Relaxed structures from a DFT study of Ir(acac)(CO)2 adsorbed on Ir(211)

They can include metastable forms and reference structures, such as a clean host or a free molecule. Learned potentials proposed many of the starting structures, and made any amorphous part.

A slab (C7H7Ir121O4), relaxed in rev-vdW-DF2 with the first 60 atoms held:
139
Lattice="13.643 0 0 -2.7286 13.3674 0 0 0 27.5" pbc="T T F"
Ir 6.822 0 6
Ir -0.273 1.337 6
Ir 6.276 2.674 6
Ir -0.819 4.01 6
Ir 5.73 5.347 6
Ir -1.364 6.684 6
Ir 5.184 8.02 6
Ir -1.91 9.357 6
Ir 4.639 10.694 6
Ir -2.456 12.031 6
Ir 2.183 0.446 6.788
Ir 8.732 1.782 6.788
Ir 1.637 3.119 6.788
Ir 8.186 4.456 6.788
Ir 1.091 5.792 6.788
Ir 7.64 7.129 6.788
Ir 0.546 8.466 6.788
Ir 7.094 9.803 6.788
Ir 0 11.139 6.788
Ir 6.549 12.476 6.788
Ir 11.187 0.891 7.575
Ir 4.093 2.228 7.575
Ir 10.642 3.565 7.575
Ir 3.547 4.901 7.575
Ir 10.096 6.238 7.575
Ir 3.002 7.575 7.575
Ir 9.55 8.912 7.575
Ir 2.456 10.248 7.575
Ir 9.004 11.585 7.575
Ir 1.91 12.922 7.575
Ir 0 0 8.363
Ir 6.549 1.337 8.363
Ir -0.546 2.674 8.363
Ir 6.003 4.01 8.363
Ir -1.091 5.347 8.363
Ir 5.457 6.684 8.363
Ir -1.637 8.02 8.363
Ir 4.912 9.357 8.363
Ir -2.183 10.694 8.363
Ir 4.366 12.031 8.363
Ir 9.004 0.446 9.151
Ir 1.91 1.782 9.151
Ir 8.459 3.119 9.151
Ir 1.364 4.456 9.151
Ir 7.913 5.792 9.151
Ir 0.819 7.129 9.151
Ir 7.367 8.466 9.151
Ir 0.273 9.803 9.151
Ir 6.822 11.139 9.151
Ir -0.273 12.476 9.151
Ir 4.366 0.891 9.938
Ir 10.914 2.228 9.938
Ir 3.82 3.565 9.938
Ir 10.369 4.901 9.938
Ir 3.274 6.238 9.938
Ir 9.823 7.575 9.938
Ir 2.729 8.912 9.938
Ir 9.277 10.248 9.938
Ir 2.183 11.585 9.938
Ir 8.732 12.922 9.938
Ir 6.793 0 10.724
Ir 13.348 1.332 10.719
Ir 6.249 2.676 10.706
Ir 12.799 4.004 10.723
Ir 5.703 5.346 10.714
Ir 12.253 6.676 10.72
Ir 5.16 8.015 10.715
Ir 11.706 9.353 10.719
Ir 4.615 10.683 10.712
Ir 11.157 12.022 10.722
Ir 8.154 4.452 11.447
Ir 7.604 7.124 11.449
Ir 2.145 0.438 11.467
Ir 8.694 1.775 11.473
Ir 1.607 3.108 11.463
Ir 1.053 5.784 11.457
Ir 0.506 8.461 11.457
Ir 7.064 9.799 11.456
Ir -0.033 11.134 11.461
Ir 6.516 12.473 11.458
Ir 11.184 0.9 12.293
Ir 4.108 2.225 12.266
Ir 10.651 3.542 12.292
Ir 3.553 4.898 12.267
Ir 10.102 6.227 12.257
Ir 3.006 7.575 12.258
Ir 9.554 8.925 12.259
Ir 2.452 10.257 12.268
Ir 9.012 11.609 12.297
Ir 1.903 12.934 12.254
Ir -0.537 2.667 13.126
Ir 5.995 4.011 13.129
Ir -1.09 5.335 13.143
Ir 5.446 6.685 13.138
Ir 11.986 8.005 13.133
Ir 4.912 9.355 13.132
Ir -2.177 10.694 13.145
Ir 4.367 12.005 13.097
Ir -2.727 13.364 13.134
Ir 6.559 1.354 13.174
Ir 8.971 0.417 13.791
Ir 1.913 1.767 13.792
Ir 8.419 3.163 13.765
Ir 1.346 4.448 13.78
Ir 7.877 5.802 13.773
Ir 0.791 7.13 13.778
Ir 7.338 8.451 13.776
Ir 0.251 9.788 13.782
Ir 6.824 11.126 13.786
Ir -0.283 12.463 13.794
Ir 3.716 3.57 14.507
Ir 10.256 4.928 14.496
Ir 3.164 6.221 14.5
Ir 9.716 7.557 14.498
Ir 2.627 8.875 14.502
Ir 9.185 10.188 14.506
Ir 2.113 11.549 14.507
Ir 4.287 0.894 14.619
Ir 10.829 2.26 14.592
Ir 8.643 12.902 14.571
Ir 4.031 13.178 15.489
C 5.183 0.882 16.392
H 0.046 1.401 16.378
H 7.186 2.992 16.438
O 11.449 0.005 16.5
O 8.573 0.699 16.61
C 11.546 1.349 16.562
C 10.394 2.218 16.736
C 4.232 11.808 16.729
C 8.975 1.871 16.822
H 12.976 2.943 16.94
C 12.9 1.849 17
C 8.001 2.957 17.179
H 10.638 3.194 17.166
H 8.468 3.946 17.247
O 5.059 1.252 17.508
O 4.372 10.951 17.491
H 13.067 1.529 18.043
H 7.537 2.695 18.145

A slab (C7H7Ir121O4), relaxed in rev-vdW-DF2 with the first 60 atoms held:
139
Lattice="13.643 0 0 -2.7286 13.3674 0 0 0 27.5" pbc="T T F"
Ir 6.822 0 6
Ir -0.273 1.337 6
Ir 6.276 2.674 6
Ir -0.819 4.01 6
Ir 5.73 5.347 6
Ir -1.364 6.684 6
Ir 5.184 8.02 6
Ir -1.91 9.357 6
Ir 4.639 10.694 6
Ir -2.456 12.031 6
Ir 2.183 0.446 6.788
Ir 8.732 1.782 6.788
Ir 1.637 3.119 6.788
Ir 8.186 4.456 6.788
Ir 1.091 5.792 6.788
Ir 7.64 7.129 6.788
Ir 0.546 8.466 6.788
Ir 7.094 9.803 6.788
Ir 0 11.139 6.788
Ir 6.549 12.476 6.788
Ir 11.187 0.891 7.575
Ir 4.093 2.228 7.575
Ir 10.642 3.565 7.575
Ir 3.547 4.901 7.575
Ir 10.096 6.238 7.575
Ir 3.002 7.575 7.575
Ir 9.55 8.912 7.575
Ir 2.456 10.248 7.575
Ir 9.004 11.585 7.575
Ir 1.91 12.922 7.575
Ir 0 0 8.363
Ir 6.549 1.337 8.363
Ir -0.546 2.674 8.363
Ir 6.003 4.01 8.363
Ir -1.091 5.347 8.363
Ir 5.457 6.684 8.363
Ir -1.637 8.02 8.363
Ir 4.912 9.357 8.363
Ir -2.183 10.694 8.363
Ir 4.366 12.031 8.363
Ir 9.004 0.446 9.151
Ir 1.91 1.782 9.151
Ir 8.459 3.119 9.151
Ir 1.364 4.456 9.151
Ir 7.913 5.792 9.151
Ir 0.819 7.129 9.151
Ir 7.367 8.466 9.151
Ir 0.273 9.803 9.151
Ir 6.822 11.139 9.151
Ir -0.273 12.476 9.151
Ir 4.366 0.891 9.938
Ir 10.914 2.228 9.938
Ir 3.82 3.565 9.938
Ir 10.369 4.901 9.938
Ir 3.274 6.238 9.938
Ir 9.823 7.575 9.938
Ir 2.729 8.912 9.938
Ir 9.277 10.248 9.938
Ir 2.183 11.585 9.938
Ir 8.732 12.922 9.938
Ir 13.342 1.327 10.718
Ir 6.253 2.668 10.72
Ir 12.802 3.992 10.699
Ir 5.705 5.342 10.72
Ir 12.244 6.681 10.724
Ir 5.168 8.014 10.719
Ir 11.704 9.351 10.726
Ir 4.618 10.685 10.717
Ir 11.157 12.025 10.716
Ir 4.07 13.361 10.719
Ir 8.704 1.773 11.448
Ir 2.146 0.437 11.453
Ir 1.605 3.112 11.456
Ir 8.156 4.449 11.463
Ir 1.044 5.79 11.47
Ir 7.616 7.121 11.452
Ir 0.5 8.456 11.471
Ir 7.063 9.791 11.463
Ir -0.037 11.132 11.454
Ir 6.518 12.469 11.457
Ir 11.184 0.925 12.296
Ir 4.098 2.228 12.256
Ir 10.638 3.568 12.294
Ir 3.552 4.904 12.257
Ir 10.087 6.223 12.287
Ir 2.991 7.574 12.263
Ir 9.56 8.906 12.264
Ir 2.464 10.249 12.26
Ir 9.007 11.592 12.273
Ir 1.914 12.924 12.256
Ir -0.001 0 13.142
Ir 6.53 1.319 13.149
Ir -0.535 2.676 13.105
Ir 6 4.012 13.148
Ir 12.546 5.318 13.111
Ir 4.895 9.354 13.136
Ir -2.183 10.694 13.131
Ir 4.364 12.023 13.14
Ir 5.456 6.685 13.152
Ir -1.63 8.035 13.162
Ir 8.974 0.442 13.779
Ir 1.896 1.775 13.782
Ir 8.396 3.078 13.751
Ir 1.369 4.441 13.786
Ir 7.871 5.789 13.78
Ir 0.807 7.109 13.84
Ir 7.356 8.451 13.781
Ir 0.269 9.831 13.784
Ir 6.795 11.129 13.779
Ir -0.293 12.479 13.783
Ir 4.269 0.874 14.503
Ir 3.733 3.537 14.502
Ir 10.288 4.882 14.536
Ir 3.194 6.209 14.506
Ir 2.634 8.897 14.504
Ir 9.166 10.25 14.507
Ir 2.09 11.575 14.503
Ir 8.62 12.884 14.502
Ir 10.864 2.209 14.592
Ir 9.702 7.593 14.621
Ir 12.179 6.647 15.417
C 10.405 7.285 16.447
O 9.873 4.358 16.463
C -0.524 7.818 16.54
H 0.563 2.012 16.602
C 11.597 2.676 16.579
O -0.871 4.838 16.617
C 10.211 3.095 16.668
C 12.751 3.593 16.73
H 8.209 2.365 16.938
H 11.804 1.706 17.044
H 1.223 3.608 17.115
C 0.373 2.921 17.196
O -0.006 8.506 17.311
C 9.196 2.272 17.412
H 9.48 1.213 17.455
O 10.147 7.361 17.592
H 0.252 2.61 18.248
H 9.117 2.668 18.439

A slab (C7H7Ir121O4), relaxed in rev-vdW-DF2 with the first 60 atoms held:
139
Lattice="13.643 0 0 -2.7286 13.3674 0 0 0 27.5" pbc="T T F"
Ir 6.822 0 6
Ir -0.273 1.337 6
Ir 6.276 2.674 6
Ir -0.819 4.01 6
Ir 5.73 5.347 6
Ir -1.364 6.684 6
Ir 5.184 8.02 6
Ir -1.91 9.357 6
Ir 4.639 10.694 6
Ir -2.456 12.031 6
Ir 2.183 0.446 6.788
Ir 8.732 1.782 6.788
Ir 1.637 3.119 6.788
Ir 8.186 4.456 6.788
Ir 1.091 5.792 6.788
Ir 7.64 7.129 6.788
Ir 0.546 8.466 6.788
Ir 7.094 9.803 6.788
Ir 0 11.139 6.788
Ir 6.549 12.476 6.788
Ir 11.187 0.891 7.575
Ir 4.093 2.228 7.575
Ir 10.642 3.565 7.575
Ir 3.547 4.901 7.575
Ir 10.096 6.238 7.575
Ir 3.002 7.575 7.575
Ir 9.55 8.912 7.575
Ir 2.456 10.248 7.575
Ir 9.004 11.585 7.575
Ir 1.91 12.922 7.575
Ir 0 0 8.363
Ir 6.549 1.337 8.363
Ir -0.546 2.674 8.363
Ir 6.003 4.01 8.363
Ir -1.091 5.347 8.363
Ir 5.457 6.684 8.363
Ir -1.637 8.02 8.363
Ir 4.912 9.357 8.363
Ir -2.183 10.694 8.363
Ir 4.366 12.031 8.363
Ir 9.004 0.446 9.151
Ir 1.91 1.782 9.151
Ir 8.459 3.119 9.151
Ir 1.364 4.456 9.151
Ir 7.913 5.792 9.151
Ir 0.819 7.129 9.151
Ir 7.367 8.466 9.151
Ir 0.273 9.803 9.151
Ir 6.822 11.139 9.151
Ir -0.273 12.476 9.151
Ir 4.366 0.891 9.938
Ir 10.914 2.228 9.938
Ir 3.82 3.565 9.938
Ir 10.369 4.901 9.938
Ir 3.274 6.238 9.938
Ir 9.823 7.575 9.938
Ir 2.729 8.912 9.938
Ir 9.277 10.248 9.938
Ir 2.183 11.585 9.938
Ir 8.732 12.922 9.938
Ir 13.347 1.323 10.707
Ir 6.252 2.669 10.716
Ir 12.8 4.003 10.736
Ir 5.709 5.342 10.716
Ir 12.247 6.685 10.715
Ir 5.16 8.014 10.714
Ir 11.705 9.349 10.717
Ir 4.615 10.69 10.716
Ir 11.16 12.024 10.716
Ir 4.07 13.366 10.72
Ir 2.148 0.437 11.453
Ir 8.707 1.778 11.452
Ir 1.6 3.118 11.474
Ir 8.155 4.445 11.456
Ir 1.047 5.776 11.475
Ir 7.611 7.117 11.45
Ir 0.508 8.457 11.455
Ir 7.058 9.796 11.451
Ir -0.038 11.13 11.451
Ir 6.518 12.476 11.453
Ir 11.19 0.913 12.291
Ir 4.093 2.229 12.251
Ir 10.637 3.555 12.3
Ir 3.516 4.896 12.273
Ir 10.103 6.205 12.3
Ir 3 7.572 12.251
Ir 9.558 8.907 12.261
Ir 2.459 10.252 12.253
Ir 9.004 11.604 12.277
Ir 1.916 12.918 12.253
Ir 0.01 0.007 13.125
Ir 5.993 4.013 13.145
Ir 12.545 5.361 13.118
Ir 5.436 6.684 13.135
Ir -1.635 8.016 13.134
Ir 4.903 9.357 13.139
Ir 11.455 10.69 13.138
Ir 4.353 12.024 13.14
Ir 6.549 1.336 13.152
Ir -0.54 2.648 13.152
Ir 8.97 0.424 13.767
Ir 1.92 1.746 13.78
Ir 8.406 3.112 13.762
Ir 7.863 5.804 13.766
Ir 0.818 7.156 13.783
Ir 7.33 8.457 13.769
Ir 0.251 9.802 13.781
Ir 6.787 11.127 13.771
Ir -0.287 12.465 13.78
Ir 1.381 4.441 14.005
Ir 4.292 0.855 14.501
Ir 3.811 3.506 14.503
Ir 3.227 6.28 14.506
Ir 9.698 7.58 14.5
Ir 2.64 8.911 14.502
Ir 9.16 10.207 14.495
Ir 2.087 11.564 14.499
Ir 8.651 12.855 14.508
Ir 10.83 2.189 14.625
Ir 10.232 4.912 14.589
Ir 12.736 4.143 15.441
C 1.115 4.138 15.962
C 10.097 2.22 16.616
O 9.635 4.597 16.606
C 12.458 5.599 16.565
C 11.54 1.877 16.719
H 8.446 13.069 16.662
H 12.928 0.233 16.784
H 9.463 1.362 16.875
O 12.487 2.742 17.01
O 1.69 4.002 16.982
C 11.897 0.453 17.09
C 9.542 3.47 17.152
O 12.306 6.52 17.246
H 11.827 0.307 18.184
H 7.855 2.823 18.268
C 8.784 3.394 18.44
H 8.528 4.397 18.798
H 9.362 2.847 19.2
